Relaxed crystal structures

SrAuGeH (P3m1), relaxed in r2SCAN:
{"group": "P3m1", "cell": {"a": 4.565, "c": 4.203}, "sites": [["Sr", "1a", 0, 0, 0], ["Au", "1b", "1/3", "2/3", 0.4883], ["Ge", "1c", "2/3", "1/3", 0.5071], ["H", "1c", "2/3", "1/3", 0.8948]]}

AuGeTe2 (R-3m), relaxed in r2SCAN:
{"group": "R-3m", "cell": {"a": 4.136, "c": 20.014}, "sites": [["Au", "3a", 0, 0, 0], ["Ge", "3b", 0, 0, 0.5], ["Te", "6c", 0, 0, 0.2508]]}

AuGe (P63/mmc), relaxed in r2SCAN:
{"group": "P6_3/mmc", "cell": {"a": 4.03, "c": 5.584}, "sites": [["Au", "2a", 0, 0, 0], ["Ge", "2c", "1/3", "2/3", 0.25]]}

Ca2AuGe (Fm-3m), relaxed in r2SCAN:
{"group": "Fm-3m", "cell": {"a": 7.222}, "sites": [["Ge", "4a", 0, 0, 0], ["Au", "4b", 0.5, 0.5, 0.5], ["Ca", "8c", 0.25, 0.25, 0.25]]}

Sc2AuGe (Fm-3m), relaxed in PBE:
{"group": "Fm-3m", "cell": {"a": 6.781}, "sites": [["Ge", "4a", 0, 0, 0], ["Au", "4b", 0.5, 0.5, 0.5], ["Sc", "8c", 0.25, 0.25, 0.25]]}

AuGe2Te3 (P-3m1), relaxed in r2SCAN:
{"group": "P-3m1", "cell": {"a": 4.163, "c": 10.097}, "sites": [["Au", "1a", 0, 0, 0], ["Te", "2d", "1/3", "2/3", 0.164], ["Ge", "2d", "1/3", "2/3", 0.6729], ["Te", "1b", 0, 0, 0.5]]}

Mo2AuGeC (P3m1), relaxed in PBE:
{"group": "P3m1", "cell": {"a": 3.133, "c": 8.619}, "sites": [["C", "1a", 0, 0, 0], ["Mo", "1b", "1/3", "2/3", 0.1345], ["Ge", "1c", "2/3", "1/3", 0.3657], ["Au", "1b", "1/3", "2/3", 0.6084], ["Mo", "1c", "2/3", "1/3", 0.8758]]}

SrAuGe (P-6m2), relaxed in PBE:
{"group": "P-6m2", "cell": {"a": 4.56, "c": 4.236}, "sites": [["Sr", "1a", 0, 0, 0], ["Au", "1d", "1/3", "2/3", 0.5], ["Ge", "1f", "2/3", "1/3", 0.5]]}

SrAuGe (P63/mmc), relaxed in r2SCAN:
{"group": "P6_3/mmc", "cell": {"a": 4.403, "c": 9.097}, "sites": [["Sr", "2a", 0, 0, 0], ["Au", "2c", "1/3", "2/3", 0.25], ["Ge", "2d", "1/3", "2/3", 0.75]]}

CaAuGe (P63/mmc), relaxed in r2SCAN:
{"group": "P6_3/mmc", "cell": {"a": 4.392, "c": 8.067}, "sites": [["Ca", "2a", 0, 0, 0], ["Au", "2c", "1/3", "2/3", 0.25], ["Ge", "2d", "1/3", "2/3", 0.75]]}

KAuGeH (P3m1), relaxed in PBE:
{"group": "P3m1", "cell": {"a": 4.496, "c": 5.086}, "sites": [["K", "1a", 0, 0, 0], ["Au", "1b", "1/3", "2/3", 0.4782], ["Ge", "1c", "2/3", "1/3", 0.5024], ["H", "1c", "2/3", "1/3", 0.8237]]}

Ba2Au2GeSi (P-6m2), relaxed in r2SCAN:
{"group": "P-6m2", "cell": {"a": 4.396, "c": 9.94}, "sites": [["Ba", "2g", 0, 0, 0.2521], ["Au", "1c", "1/3", "2/3", 0], ["Ge", "1e", "2/3", "1/3", 0], ["Au", "1d", "1/3", "2/3", 0.5], ["Si", "1f", "2/3", "1/3", 0.5]]}

Sr2AgAuGe2 (P-6m2), relaxed in r2SCAN:
{"group": "P-6m2", "cell": {"a": 4.431, "c": 9.057}, "sites": [["Sr", "2g", 0, 0, 0.2498], ["Au", "1c", "1/3", "2/3", 0], ["Ge", "1e", "2/3", "1/3", 0], ["Ge", "1d", "1/3", "2/3", 0.5], ["Ag", "1f", "2/3", "1/3", 0.5]]}

Sr2AgAuGe2 (P-6m2), relaxed in PBE:
{"group": "P-6m2", "cell": {"a": 4.476, "c": 9.086}, "sites": [["Sr", "2g", 0, 0, 0.2494], ["Au", "1c", "1/3", "2/3", 0], ["Ge", "1e", "2/3", "1/3", 0], ["Ge", "1d", "1/3", "2/3", 0.5], ["Ag", "1f", "2/3", "1/3", 0.5]]}
